Relaxed crystal structures

Rb2LiRuH6 (P-3m1), relaxed in r2SCAN:
{"group": "P-3m1", "cell": {"a": 5.997, "c": 4.994}, "sites": [["Rb", "2d", "1/3", "2/3", 0.2582], ["Li", "1a", 0, 0, 0], ["Ru", "1b", 0, 0, 0.5], ["H", "6i", 0.1325, 0.8675, 0.7081]]}

LiMnH3 (Pmmn), relaxed in r2SCAN:
{"group": "Pmmn", "origin": 2, "cell": {"a": 2.867, "b": 4.479, "c": 5.527}, "sites": [["Li", "2a", 0.25, 0.25, 0.1096], ["Mn", "2b", 0.25, 0.75, 0.4094], ["H", "2b", 0.25, 0.75, 0.0966], ["H", "4e", 0.25, 0.0133, 0.6468]]}

Rb2LiMnH6 (P-3m1), relaxed in r2SCAN:
{"group": "P-3m1", "cell": {"a": 5.906, "c": 4.868}, "sites": [["Rb", "2d", "1/3", "2/3", 0.2514], ["Li", "1a", 0, 0, 0], ["Mn", "1b", 0, 0, 0.5], ["H", "6i", 0.1313, 0.8687, 0.7036]]}

Li2MnH4 (Cmmm), relaxed in r2SCAN:
{"group": "Cmmm", "cell": {"a": 5.775, "b": 8.235, "c": 2.86}, "sites": [["Li", "4e", 0.25, 0.25, 0], ["Mn", "2c", 0.5, 0, 0.5], ["H", "4g", 0.2863, 0, 0], ["H", "4j", 0, 0.2729, 0.5]]}

Li2MnH4 (Cmmm), relaxed in r2SCANh:
{"group": "Cmmm", "cell": {"a": 5.751, "b": 8.283, "c": 2.881}, "sites": [["Li", "4e", 0.25, 0.25, 0], ["Mn", "2c", 0.5, 0, 0.5], ["H", "4g", 0.283, 0, 0], ["H", "4j", 0, 0.2716, 0.5]]}

K2LiRuH6 (P-3m1), relaxed in r2SCAN:
{"group": "P-3m1", "cell": {"a": 5.757, "c": 4.984}, "sites": [["K", "2d", "1/3", "2/3", 0.2799], ["Li", "1a", 0, 0, 0], ["Ru", "1b", 0, 0, 0.5], ["H", "6i", 0.1378, 0.8622, 0.7085]]}

LiMnIrH6 (Cm), relaxed in r2SCAN:
{"group": "Cm", "cell": {"a": 8.099, "b": 4.661, "c": 4.673, "beta": 125.17}, "sites": [["Li", "2a", 0, 0, 0], ["Mn", "2a", 0.4999, 0, 0.4934], ["Ir", "2a", 0.2496, 0, 0.7465], ["H", "2a", 0.0042, 0, 0.5646], ["H", "2a", 0.4967, 0, 0.9333], ["H", "4b", 0.2179, 0.25, 0.4667], ["H", "4b", 0.2817, 0.2509, 0.0255]]}
